Relaxed structures from a DFT study of a vacancy of S beside a vacancy of S in the same plane in free-standing monolayer GaS

They can include metastable forms and reference structures, such as a clean host or a free molecule. Learned potentials proposed many of the starting structures, and made any amorphous part.

A slab (Ga72S70, charge +2), relaxed in HSE06:
142
Lattice="21.5908 0 0 -10.7954 18.6982 0 0 0 21" pbc="T T F"
S 0.013 2.045 8.046
S 18.006 2.05 8.266
S 3.624 2.061 8.272
S 7.205 2.078 8.341
S 14.41 2.074 8.337
S -1.808 5.175 8.271
S 1.819 5.189 8.254
S 5.404 5.192 8.334
S 16.167 5.182 8.282
S -3.609 8.348 8.275
S 3.603 8.305 8.332
S 7.197 8.3 8.349
S 10.791 8.299 8.35
S 14.384 8.308 8.335
S 0.004 8.36 8.253
S -5.404 11.435 8.329
S -1.8 11.448 8.318
S 1.805 11.436 8.33
S 5.396 11.414 8.341
S 8.992 11.409 8.339
S 12.592 11.415 8.334
S -7.195 14.537 8.318
S -3.595 14.548 8.328
S 3.599 14.539 8.336
S 7.19 14.521 8.325
S 10.794 14.516 8.306
S 0.005 14.551 8.334
S -8.986 17.636 8.287
S -5.381 17.649 8.301
S 5.389 17.643 8.306
S 8.968 17.617 8.254
S -1.79 17.664 8.337
S 1.803 17.662 8.337
S 10.807 2.08 8.356
S 8.998 5.188 8.356
S 12.592 5.189 8.351
Ga 21.565 0.008 9.197
Ga -1.735 3.044 9.247
Ga 1.753 3.05 9.182
Ga 17.971 6.249 9.211
Ga 0.001 6.26 9.174
Ga -1.802 9.377 9.344
Ga -7.178 18.677 9.343
Ga 5.404 3.109 9.383
Ga 9.005 3.111 9.421
Ga 12.609 3.108 9.416
Ga 16.226 3.096 9.352
Ga 3.613 6.23 9.371
Ga 7.206 6.231 9.416
Ga 10.791 6.229 9.422
Ga 14.378 6.236 9.391
Ga 5.41 9.348 9.41
Ga 8.995 9.342 9.417
Ga 12.578 9.349 9.409
Ga 1.815 9.368 9.372
Ga 16.167 9.368 9.379
Ga 10.789 12.448 9.397
Ga -3.605 12.481 9.392
Ga 0.006 12.483 9.394
Ga 3.609 12.471 9.404
Ga 7.198 12.451 9.405
Ga 14.38 12.469 9.397
Ga 8.998 15.549 9.367
Ga -5.397 15.58 9.387
Ga -1.796 15.588 9.402
Ga 1.805 15.586 9.406
Ga 5.4 15.573 9.394
Ga 12.586 15.555 9.368
Ga -3.593 18.691 9.396
Ga 0.007 18.695 9.413
Ga 3.606 18.684 9.398
Ga 7.19 18.662 9.352
Ga -1.246 2.401 11.613
Ga 0.32 6.447 11.609
Ga 17.642 6.456 11.649
Ga 21.56 0.008 11.726
Ga 1.692 3.052 11.673
Ga 3.591 -0.002 11.797
Ga 5.361 3.11 11.845
Ga 16.343 3.101 11.808
Ga 3.617 6.221 11.846
Ga -1.804 9.368 11.806
Ga 1.832 9.385 11.846
Ga 9.009 15.554 11.832
Ga 12.568 15.574 11.829
Ga 7.226 18.669 11.824
Ga 10.807 0.001 11.876
Ga 14.425 0.003 11.86
Ga 8.998 3.109 11.885
Ga 12.645 3.105 11.878
Ga 7.198 6.228 11.881
Ga 10.79 6.228 11.886
Ga 14.362 6.238 11.866
Ga 5.407 9.344 11.876
Ga 8.993 9.342 11.882
Ga 12.576 9.352 11.874
Ga 16.143 9.398 11.853
Ga -3.603 12.483 11.854
Ga 0.001 12.482 11.856
Ga 3.613 12.476 11.868
Ga 7.201 12.456 11.869
Ga 10.79 12.452 11.863
Ga 14.37 12.485 11.862
Ga -5.409 15.592 11.851
Ga -1.799 15.592 11.865
Ga 1.81 15.593 11.87
Ga 5.413 15.586 11.859
Ga -3.607 18.696 11.86
S 3.449 2.091 12.841
S 18.278 2.113 12.783
S 1.668 5.099 12.844
S -9.062 17.729 12.828
S 7.155 2.078 12.926
S 10.824 2.081 12.94
S 14.518 2.099 12.899
S 5.358 5.174 12.935
S 12.615 5.187 12.949
S 16.261 5.189 12.914
S -3.591 8.307 12.91
S -0.017 8.276 12.903
S 3.574 8.281 12.927
S 14.397 8.308 12.936
S -5.405 11.443 12.929
S -1.801 11.409 12.907
S 1.795 11.424 12.929
S 5.395 11.417 12.941
S 8.996 11.421 12.941
S 12.592 11.427 12.938
S 0.002 14.547 12.931
S 7.211 14.547 12.922
S 10.796 14.54 12.92
S -7.219 14.571 12.919
S -3.609 14.551 12.924
S 3.612 14.551 12.933
S -5.435 17.678 12.913
S -1.805 17.668 12.933
S 1.826 17.674 12.935
S 5.441 17.678 12.925
S 9.042 17.664 12.878
S 8.989 5.186 12.954
S 7.188 8.298 12.951
S 10.795 8.304 12.952

A slab (Ga72S70, charge -1, net moment 1 μB), relaxed in r2SCAN+rVV10:
142
Lattice="21.4627 0 0 -10.7314 18.5873 0 0 0 21" pbc="T T F"
S 0.049 1.997 8.048
S 17.916 2.032 8.243
S -1.778 5.113 8.22
S -8.887 17.495 8.165
S 8.902 17.487 8.192
S 3.585 2.073 8.264
S 1.75 5.178 8.267
S 16.142 5.156 8.319
S 3.558 8.244 8.339
S -3.551 8.264 8.298
S -0.018 8.277 8.285
S 5.35 11.326 8.337
S 8.941 11.315 8.337
S 12.537 11.32 8.335
S -5.351 11.353 8.328
S -1.786 11.398 8.305
S 1.779 11.366 8.327
S -7.137 14.431 8.302
S 7.133 14.406 8.296
S 10.737 14.407 8.277
S -3.569 14.479 8.32
S 0.004 14.486 8.331
S 3.569 14.451 8.329
S 5.359 17.536 8.299
S -5.344 17.564 8.29
S -1.778 17.584 8.342
S 1.796 17.574 8.339
S 7.158 2.088 8.354
S 10.753 2.086 8.377
S 14.348 2.074 8.356
S 5.341 5.172 8.364
S 8.95 5.164 8.393
S 12.556 5.162 8.392
S 7.148 8.237 8.368
S 10.745 8.232 8.376
S 14.335 8.235 8.355
Ga 10.746 18.537 9.167
Ga 3.561 -0.001 9.313
Ga -1.684 3.033 9.271
Ga 1.722 3.072 9.27
Ga -8.941 15.485 9.328
Ga 8.939 15.458 9.325
Ga 7.177 18.575 9.338
Ga 7.148 0.014 9.404
Ga 10.745 0.013 9.429
Ga 14.335 0.002 9.406
Ga 5.331 3.093 9.405
Ga 12.567 3.092 9.45
Ga 16.192 3.09 9.384
Ga -3.504 6.176 9.411
Ga -0.056 6.188 9.397
Ga 3.5 6.169 9.411
Ga 7.133 6.177 9.45
Ga 14.389 6.169 9.44
Ga -5.321 9.276 9.398
Ga -1.783 9.319 9.379
Ga 1.751 9.283 9.388
Ga 5.339 9.264 9.422
Ga 8.945 9.262 9.434
Ga 12.551 9.263 9.43
Ga -7.14 12.378 9.397
Ga -3.57 12.41 9.393
Ga -0.004 12.412 9.395
Ga 3.566 12.384 9.404
Ga 7.145 12.357 9.396
Ga 10.74 12.359 9.387
Ga -5.368 15.505 9.376
Ga -1.787 15.513 9.404
Ga 1.795 15.507 9.407
Ga 5.37 15.481 9.383
Ga 8.948 3.095 9.451
Ga 10.758 6.175 9.463
Ga 21.336 0.068 11.616
Ga -1.126 2.467 11.612
Ga 3.487 0.051 11.749
Ga 1.421 3.13 11.724
Ga 7.113 0.03 11.841
Ga 14.363 0.026 11.842
Ga 17.942 0.008 11.784
Ga 5.23 3.104 11.84
Ga 16.36 3.113 11.818
Ga -0.472 6.148 11.835
Ga -3.096 6.16 11.849
Ga -5.307 9.28 11.833
Ga 1.729 9.275 11.824
Ga -1.785 9.363 11.822
Ga -7.152 12.405 11.833
Ga -3.583 12.434 11.831
Ga -0.003 12.43 11.834
Ga 3.564 12.39 11.84
Ga 7.144 12.359 11.833
Ga 10.743 12.364 11.823
Ga -5.398 15.536 11.813
Ga -1.798 15.528 11.842
Ga 1.801 15.523 11.844
Ga 5.383 15.496 11.821
Ga 8.942 15.451 11.761
Ga 12.478 15.539 11.767
Ga 10.744 0.024 11.865
Ga 8.929 3.097 11.888
Ga 12.617 3.099 11.885
Ga 3.382 6.162 11.852
Ga 7.1 6.171 11.887
Ga 10.783 6.17 11.901
Ga 14.503 6.162 11.88
Ga 5.323 9.257 11.859
Ga 8.944 9.26 11.871
Ga 12.565 9.259 11.867
S 3.331 2.112 12.796
S 18.232 2.081 12.793
S 1.495 5.16 12.841
S 8.969 17.501 12.815
S -9.069 17.648 12.772
S 7.076 2.089 12.915
S 10.768 2.086 12.939
S 14.478 2.095 12.891
S 5.244 5.16 12.912
S 12.633 5.165 12.942
S 16.399 5.169 12.874
S 3.511 8.242 12.914
S 7.13 8.246 12.942
S 10.755 8.249 12.948
S 14.378 8.244 12.929
S -3.518 8.27 12.881
S -0.054 8.266 12.876
S 5.348 11.339 12.914
S 8.947 11.344 12.911
S 12.535 11.347 12.911
S -5.358 11.377 12.898
S -1.794 11.425 12.912
S 1.769 11.365 12.899
S 7.162 14.433 12.88
S 10.733 14.447 12.854
S -7.194 14.503 12.868
S -3.607 14.51 12.898
S 0.001 14.5 12.91
S 3.589 14.469 12.903
S -5.451 17.611 12.868
S -1.81 17.594 12.917
S 1.821 17.589 12.922
S 5.419 17.566 12.89
S 8.937 5.163 12.952

A slab (Ga72S70, charge -1, net moment 1 μB), relaxed in r2SCAN+rVV10:
142
Lattice="21.4627 0 0 -10.7314 18.5873 0 0 0 21" pbc="T T F"
S -0.002 2.047 8.061
S -1.809 5.174 8.058
S 17.864 2.053 8.173
S 16.084 5.17 8.24
S -3.573 8.3 8.237
S -8.91 17.543 8.239
S 8.944 17.543 8.241
S 3.571 2.059 8.282
S 7.148 2.073 8.339
S 10.729 2.076 8.342
S 14.302 2.07 8.293
S 1.759 5.146 8.273
S 12.512 5.172 8.334
S -0.009 8.256 8.286
S 14.299 8.268 8.303
S 1.792 11.348 8.341
S -5.361 11.372 8.305
S -1.776 11.385 8.29
S 12.515 11.358 8.329
S 3.585 14.449 8.343
S 7.158 14.448 8.336
S 10.732 14.449 8.303
S -7.141 14.456 8.305
S -3.559 14.467 8.315
S 0.018 14.467 8.33
S 5.368 17.548 8.294
S -5.336 17.552 8.289
S -1.77 17.565 8.329
S 1.799 17.56 8.325
S 5.335 5.162 8.354
S 8.924 5.167 8.366
S 3.561 8.235 8.354
S 7.135 8.251 8.371
S 10.716 8.259 8.353
S 5.36 11.342 8.367
S 8.932 11.349 8.353
Ga -1.762 3.116 9.18
Ga 0.016 0.049 9.264
Ga 17.908 0.031 9.314
Ga 1.704 3.051 9.322
Ga 16.133 3.101 9.312
Ga -0.085 6.142 9.321
Ga -3.53 6.189 9.257
Ga -7.144 18.584 9.35
Ga 7.159 0.001 9.395
Ga 10.747 0.007 9.407
Ga 14.329 0.012 9.379
Ga 5.325 3.084 9.401
Ga 8.932 3.094 9.424
Ga 12.535 3.101 9.398
Ga 3.501 6.152 9.42
Ga 7.117 6.18 9.439
Ga 10.727 6.191 9.425
Ga 14.336 6.195 9.37
Ga -5.349 9.29 9.354
Ga -1.787 9.304 9.352
Ga 1.756 9.265 9.404
Ga 5.332 9.27 9.44
Ga 8.927 9.286 9.433
Ga 12.523 9.292 9.401
Ga -7.147 12.397 9.387
Ga -3.563 12.396 9.378
Ga 0.003 12.395 9.397
Ga 3.568 12.384 9.426
Ga 7.148 12.393 9.427
Ga 10.729 12.399 9.402
Ga -8.938 15.509 9.355
Ga -5.354 15.5 9.378
Ga -1.774 15.498 9.398
Ga 1.803 15.499 9.408
Ga 5.375 15.502 9.4
Ga 8.956 15.518 9.371
Ga 17.993 0.11 11.749
Ga 0.12 0.332 11.714
Ga 16.242 3.136 11.748
Ga -1.454 3.301 11.67
Ga -3.246 6.138 11.709
Ga 3.581 0.011 11.789
Ga 7.156 0.006 11.834
Ga 10.763 0.014 11.844
Ga 14.373 0.037 11.815
Ga 1.345 2.842 11.76
Ga 5.254 3.076 11.835
Ga 12.578 3.108 11.834
Ga -0.437 5.929 11.758
Ga 14.419 6.193 11.807
Ga 1.713 9.203 11.838
Ga -5.329 9.267 11.789
Ga -1.778 9.288 11.79
Ga 12.534 9.288 11.838
Ga -7.142 12.4 11.823
Ga -3.561 12.39 11.816
Ga 0.005 12.388 11.835
Ga 10.732 12.411 11.839
Ga -8.947 15.538 11.79
Ga -5.358 15.503 11.816
Ga -1.771 15.499 11.836
Ga 1.816 15.509 11.845
Ga 5.403 15.536 11.836
Ga 8.997 15.593 11.808
Ga 8.927 3.093 11.86
Ga 3.381 6.08 11.859
Ga 7.09 6.169 11.877
Ga 10.75 6.187 11.863
Ga 5.31 9.251 11.877
Ga 8.925 9.285 11.871
Ga 3.564 12.379 11.862
Ga 7.156 12.414 11.864
S 18.14 2.214 12.745
S 3.411 2.062 12.822
S 1.512 4.998 12.795
S 16.298 5.195 12.789
S -0.088 8.111 12.822
S -3.54 8.209 12.819
S -8.968 17.616 12.817
S 9.074 17.72 12.79
S 7.106 2.068 12.903
S 10.763 2.083 12.91
S 14.424 2.112 12.86
S 5.264 5.133 12.915
S 8.931 5.161 12.928
S 12.593 5.176 12.895
S 3.501 8.185 12.916
S 7.126 8.245 12.942
S 10.74 8.261 12.925
S 14.344 8.256 12.884
S -5.35 11.345 12.876
S 1.766 11.313 12.904
S 5.358 11.35 12.928
S -1.783 11.351 12.894
S 8.947 11.368 12.925
S 12.529 11.366 12.9
S -7.158 14.479 12.876
S -3.57 14.46 12.891
S 0.022 14.465 12.908
S 3.608 14.476 12.911
S 7.202 14.517 12.896
S 10.745 14.494 12.886
S -5.367 17.563 12.893
S -1.769 17.568 12.907
S 1.844 17.587 12.903
S 5.465 17.634 12.861

A slab (Ga72S70, charge -1, net moment 1 μB), relaxed in HSE06:
142
Lattice="21.5908 0 0 -10.7954 18.6982 0 0 0 21" pbc="T T F"
S -0.008 2.056 8.057
S -1.822 5.202 8.053
S 17.966 2.063 8.178
S 16.178 5.196 8.242
S -3.597 8.347 8.231
S -8.966 17.644 8.236
S 8.992 17.647 8.246
S 3.588 2.069 8.277
S 7.188 2.084 8.335
S 10.791 2.087 8.34
S 14.387 2.081 8.299
S 1.767 5.174 8.264
S 12.585 5.201 8.338
S -0.012 8.305 8.278
S 14.383 8.314 8.306
S -5.397 11.437 8.303
S -1.789 11.45 8.286
S 1.802 11.415 8.337
S 12.587 11.423 8.33
S -7.188 14.539 8.304
S 3.606 14.535 8.342
S 7.2 14.534 8.341
S 10.792 14.533 8.308
S -3.583 14.551 8.309
S 0.017 14.552 8.324
S -5.372 17.656 8.286
S -1.783 17.668 8.323
S 1.809 17.664 8.324
S 5.398 17.652 8.301
S 5.364 5.191 8.352
S 8.976 5.197 8.365
S 3.58 8.282 8.353
S 7.176 8.299 8.371
S 10.778 8.306 8.355
S 5.391 11.409 8.367
S 8.984 11.415 8.356
Ga -1.776 3.133 9.169
Ga -3.553 6.224 9.244
Ga 0.015 0.047 9.252
Ga 18.012 0.03 9.313
Ga 1.709 3.069 9.308
Ga 16.227 3.118 9.311
Ga -0.086 6.177 9.303
Ga -5.381 9.343 9.345
Ga -1.8 9.356 9.337
Ga -8.993 15.6 9.347
Ga -7.19 18.694 9.339
Ga 7.199 -0.001 9.382
Ga 10.808 0.005 9.395
Ga 14.412 0.01 9.375
Ga 5.353 3.099 9.389
Ga 8.983 3.111 9.413
Ga 12.606 3.117 9.392
Ga 3.517 6.185 9.408
Ga 7.157 6.214 9.429
Ga 10.789 6.226 9.418
Ga 14.421 6.229 9.365
Ga 1.763 9.319 9.39
Ga 5.362 9.324 9.43
Ga 8.978 9.339 9.426
Ga 12.595 9.344 9.395
Ga -7.192 12.469 9.378
Ga -3.587 12.468 9.365
Ga 0.001 12.467 9.382
Ga 3.588 12.457 9.414
Ga 7.188 12.464 9.42
Ga 10.791 12.47 9.396
Ga -5.389 15.59 9.365
Ga -1.787 15.588 9.383
Ga 1.811 15.59 9.396
Ga 5.405 15.592 9.394
Ga 9.007 15.61 9.369
Ga 0.121 0.324 11.727
Ga -1.482 3.323 11.689
Ga -3.271 6.173 11.719
Ga 3.598 0.011 11.801
Ga 7.196 0.004 11.843
Ga 14.454 0.035 11.834
Ga 18.096 0.109 11.772
Ga 1.363 2.86 11.77
Ga 5.284 3.092 11.847
Ga 16.331 3.153 11.77
Ga -0.427 5.976 11.765
Ga 14.503 6.227 11.825
Ga -5.359 9.319 11.804
Ga -1.79 9.339 11.799
Ga 1.722 9.26 11.848
Ga -7.187 12.471 11.837
Ga -3.585 12.461 11.826
Ga 0.003 12.46 11.844
Ga -9.002 15.629 11.806
Ga -5.393 15.594 11.826
Ga -1.785 15.589 11.844
Ga 9.048 15.685 11.829
Ga 10.823 0.012 11.856
Ga 8.977 3.11 11.872
Ga 12.647 3.125 11.851
Ga 3.398 6.114 11.871
Ga 7.13 6.204 11.89
Ga 10.809 6.223 11.878
Ga 5.339 9.305 11.891
Ga 8.976 9.338 11.886
Ga 12.607 9.341 11.855
Ga 3.584 12.452 11.874
Ga 7.196 12.485 11.881
Ga 10.794 12.482 11.856
Ga 1.824 15.599 11.856
Ga 5.433 15.625 11.854
S 3.435 2.071 12.828
S 18.232 2.222 12.763
S 1.516 5.026 12.797
S 16.393 5.225 12.799
S -0.088 8.165 12.826
S -3.559 8.254 12.824
S -9.021 17.719 12.827
S 9.126 17.825 12.802
S 7.147 2.078 12.905
S 10.822 2.092 12.914
S 14.502 2.122 12.871
S 5.293 5.162 12.917
S 8.98 5.189 12.932
S 12.663 5.205 12.902
S 3.519 8.233 12.918
S 7.165 8.292 12.947
S 10.801 8.309 12.933
S 14.43 8.304 12.891
S -5.382 11.411 12.879
S -1.796 11.416 12.893
S 1.775 11.381 12.906
S 5.386 11.415 12.934
S 8.998 11.433 12.934
S 12.602 11.431 12.907
S -3.593 14.544 12.891
S 0.017 14.549 12.908
S -7.201 14.562 12.88
S 3.625 14.559 12.916
S 7.242 14.6 12.904
S 10.808 14.579 12.894
S -5.401 17.665 12.894
S -1.784 17.67 12.907
S 1.848 17.687 12.908
S 5.492 17.734 12.871

A slab (Ga72S70, charge -2), relaxed in r2SCAN+rVV10:
142
Lattice="21.4627 0 0 -10.7314 18.5873 0 0 0 21" pbc="T T F"
S 0.079 1.954 8.102
S -8.843 17.466 8.057
S 8.873 17.468 8.11
S 3.584 2.083 8.249
S 10.74 14.401 8.234
S 17.933 2.028 8.255
S 7.161 2.092 8.348
S -1.761 5.064 8.263
S 16.163 5.141 8.341
S 1.753 5.173 8.265
S -3.536 8.241 8.302
S 3.558 8.242 8.325
S 7.153 8.23 8.348
S -0.017 8.26 8.302
S -5.339 11.336 8.311
S 5.345 11.319 8.305
S 8.945 11.305 8.301
S 12.547 11.307 8.305
S -1.782 11.389 8.294
S 1.776 11.36 8.311
S -7.124 14.413 8.267
S 3.563 14.448 8.307
S 7.121 14.391 8.253
S -3.565 14.476 8.298
S 0.003 14.485 8.316
S 5.36 17.537 8.297
S -5.34 17.568 8.271
S -1.775 17.586 8.33
S 1.798 17.576 8.331
S 10.762 2.087 8.376
S 14.363 2.074 8.368
S 5.342 5.169 8.36
S 8.958 5.16 8.387
S 12.571 5.155 8.395
S 10.756 8.222 8.36
S 14.349 8.219 8.35
Ga 10.768 18.425 9.157
Ga 3.536 0.001 9.276
Ga 10.746 12.361 9.345
Ga -8.932 15.503 9.274
Ga -5.371 15.507 9.347
Ga 8.932 15.468 9.269
Ga 7.207 18.567 9.332
Ga 7.144 0.016 9.391
Ga 10.747 0.011 9.422
Ga 14.342 -0.001 9.406
Ga -1.644 2.963 9.363
Ga 1.731 3.071 9.357
Ga 5.316 3.084 9.403
Ga 8.949 3.091 9.447
Ga 16.224 3.071 9.411
Ga -3.47 6.148 9.435
Ga -0.045 6.152 9.417
Ga 3.49 6.162 9.407
Ga 7.132 6.171 9.439
Ga 14.41 6.156 9.446
Ga -5.303 9.261 9.391
Ga -1.779 9.31 9.38
Ga 1.756 9.276 9.384
Ga 5.34 9.26 9.398
Ga 8.951 9.257 9.408
Ga 12.562 9.256 9.412
Ga -7.131 12.371 9.37
Ga -3.566 12.408 9.375
Ga -0.003 12.41 9.381
Ga 3.567 12.38 9.38
Ga 7.145 12.351 9.358
Ga -1.789 15.514 9.387
Ga 1.796 15.507 9.392
Ga 5.374 15.475 9.359
Ga 12.579 3.086 9.455
Ga 10.768 6.167 9.456
Ga 21.251 0.06 11.569
Ga 3.431 0.078 11.722
Ga -1.047 2.401 11.691
Ga 8.923 15.443 11.706
Ga -8.997 15.58 11.715
Ga 7.096 0.036 11.827
Ga 14.366 0.02 11.841
Ga 17.962 0.013 11.785
Ga 5.191 3.1 11.838
Ga 16.394 3.097 11.849
Ga 1.303 3.227 11.81
Ga 3.394 6.196 11.848
Ga -5.296 9.281 11.826
Ga 1.74 9.29 11.819
Ga 5.334 9.27 11.834
Ga 8.952 9.258 11.845
Ga 12.574 9.258 11.849
Ga -1.78 9.373 11.822
Ga -7.151 12.413 11.804
Ga -3.586 12.444 11.813
Ga -0.005 12.437 11.819
Ga 3.568 12.394 11.818
Ga 7.144 12.352 11.793
Ga 10.749 12.366 11.779
Ga -5.413 15.548 11.782
Ga -1.807 15.534 11.825
Ga 1.799 15.525 11.83
Ga 5.386 15.49 11.797
Ga 10.738 0.022 11.859
Ga 8.922 3.093 11.884
Ga 12.624 3.091 11.89
Ga -0.445 6.148 11.865
Ga -3.058 6.161 11.874
Ga 7.101 6.168 11.875
Ga 10.792 6.165 11.894
Ga 14.522 6.154 11.886
S -9.1 17.651 12.744
S 3.309 2.124 12.793
S 18.227 2.06 12.839
S 7.155 14.406 12.844
S 10.73 14.446 12.791
S -7.207 14.508 12.825
S 8.936 17.433 12.807
S -5.476 17.621 12.83
S 7.067 2.092 12.905
S 10.763 2.084 12.936
S 14.475 2.087 12.898
S 5.252 5.17 12.902
S 8.943 5.164 12.943
S 12.64 5.163 12.943
S 16.412 5.171 12.888
S 1.551 5.266 12.899
S 10.763 8.25 12.93
S 14.384 8.247 12.921
S -3.512 8.285 12.888
S -0.044 8.304 12.879
S 3.537 8.28 12.907
S 7.14 8.252 12.919
S 5.354 11.345 12.888
S 8.953 11.344 12.873
S 12.536 11.349 12.881
S -5.36 11.385 12.879
S -1.798 11.444 12.901
S 1.773 11.384 12.887
S -3.619 14.52 12.876
S -0.006 14.507 12.894
S 3.586 14.468 12.882
S 5.412 17.548 12.873
S -1.822 17.596 12.903
S 1.813 17.585 12.915

A slab (Ga72S70, charge -2), relaxed in r2SCAN+rVV10:
142
Lattice="21.4627 0 0 -10.7314 18.5873 0 0 0 21" pbc="T T F"
S -0.03 2.034 8.076
S 17.827 2.033 8.08
S -1.83 5.164 8.06
S 16.076 5.169 8.203
S -3.569 8.318 8.187
S -8.894 17.539 8.2
S 8.939 17.536 8.21
S 3.543 2.07 8.317
S 7.134 2.077 8.341
S 10.719 2.078 8.33
S 14.291 2.071 8.275
S 1.746 5.138 8.293
S 12.503 5.173 8.316
S -0.012 8.234 8.309
S 10.711 8.257 8.34
S 14.3 8.268 8.28
S 1.79 11.338 8.338
S 8.929 11.345 8.342
S -5.36 11.377 8.283
S -1.77 11.383 8.281
S 12.514 11.358 8.307
S 3.582 14.442 8.33
S 7.155 14.44 8.319
S 10.733 14.45 8.286
S -7.139 14.456 8.286
S -3.557 14.47 8.298
S 0.019 14.466 8.317
S 5.363 17.539 8.277
S -5.339 17.561 8.286
S -1.773 17.568 8.318
S 1.795 17.559 8.308
S 5.319 5.16 8.372
S 8.914 5.167 8.363
S 3.552 8.222 8.37
S 7.128 8.246 8.37
S 5.356 11.334 8.363
Ga 19.632 3.088 9.217
Ga 0.023 0.027 9.272
Ga 17.912 0.052 9.273
Ga 16.151 3.096 9.271
Ga -3.545 6.209 9.257
Ga 14.345 6.187 9.344
Ga -5.334 9.285 9.325
Ga -1.796 9.293 9.345
Ga -8.936 15.524 9.332
Ga 7.155 0.005 9.392
Ga 10.747 0.008 9.393
Ga 14.33 0.014 9.357
Ga 1.645 3.048 9.368
Ga 5.308 3.081 9.423
Ga 8.923 3.093 9.419
Ga 12.531 3.103 9.381
Ga -0.115 6.101 9.355
Ga 7.105 6.175 9.443
Ga 10.724 6.188 9.414
Ga 1.746 9.254 9.418
Ga 5.323 9.262 9.443
Ga 8.923 9.283 9.424
Ga 12.527 9.289 9.38
Ga -7.144 12.399 9.364
Ga -3.561 12.395 9.359
Ga 0.004 12.391 9.388
Ga 3.563 12.379 9.418
Ga 7.145 12.391 9.415
Ga 10.731 12.402 9.382
Ga -5.356 15.504 9.362
Ga -1.774 15.498 9.383
Ga 1.803 15.5 9.393
Ga 5.376 15.499 9.383
Ga 8.953 15.528 9.35
Ga -7.16 18.585 9.355
Ga 3.476 6.138 9.452
Ga 18.013 0.139 11.715
Ga 0.17 0.351 11.72
Ga 16.277 3.138 11.712
Ga -1.419 3.328 11.687
Ga -3.194 6.158 11.703
Ga 3.578 0.024 11.798
Ga 7.16 0.009 11.83
Ga 10.77 0.017 11.83
Ga 14.382 0.043 11.792
Ga 1.219 2.835 11.802
Ga 12.585 3.112 11.816
Ga -0.496 5.842 11.793
Ga 14.438 6.187 11.78
Ga -5.314 9.266 11.761
Ga -1.771 9.28 11.787
Ga 12.541 9.286 11.816
Ga -7.138 12.4 11.798
Ga -3.558 12.39 11.796
Ga 0.01 12.39 11.826
Ga 10.735 12.415 11.818
Ga -8.938 15.546 11.768
Ga -5.356 15.506 11.8
Ga -1.768 15.501 11.821
Ga 1.822 15.514 11.83
Ga 5.411 15.541 11.817
Ga 9.001 15.61 11.786
Ga 5.245 3.07 11.857
Ga 8.93 3.092 11.856
Ga 3.361 6.07 11.895
Ga 7.087 6.166 11.879
Ga 10.754 6.185 11.85
Ga 1.705 9.202 11.852
Ga 5.306 9.251 11.879
Ga 8.926 9.284 11.86
Ga 3.565 12.383 11.855
Ga 7.157 12.418 11.851
S 18.143 2.218 12.746
S 3.42 2.061 12.834
S 14.435 2.12 12.827
S 1.522 5.01 12.847
S 16.308 5.197 12.754
S -0.085 8.125 12.826
S -3.549 8.233 12.817
S -5.35 11.348 12.849
S -8.946 17.588 12.828
S 5.477 17.64 12.827
S 9.078 17.724 12.762
S 7.121 2.065 12.906
S 10.773 2.084 12.897
S 5.276 5.136 12.928
S 8.939 5.162 12.922
S 12.599 5.179 12.875
S 3.507 8.197 12.927
S 7.131 8.248 12.94
S 10.745 8.263 12.908
S 14.351 8.257 12.854
S 1.771 11.328 12.903
S -1.781 11.361 12.878
S 5.362 11.357 12.921
S 8.951 11.37 12.91
S 12.532 11.365 12.876
S -7.152 14.471 12.853
S -3.565 14.461 12.873
S 0.026 14.473 12.893
S 3.614 14.484 12.897
S 7.207 14.519 12.878
S 10.749 14.496 12.859
S -5.356 17.558 12.884
S -1.759 17.568 12.894
S 1.852 17.591 12.887
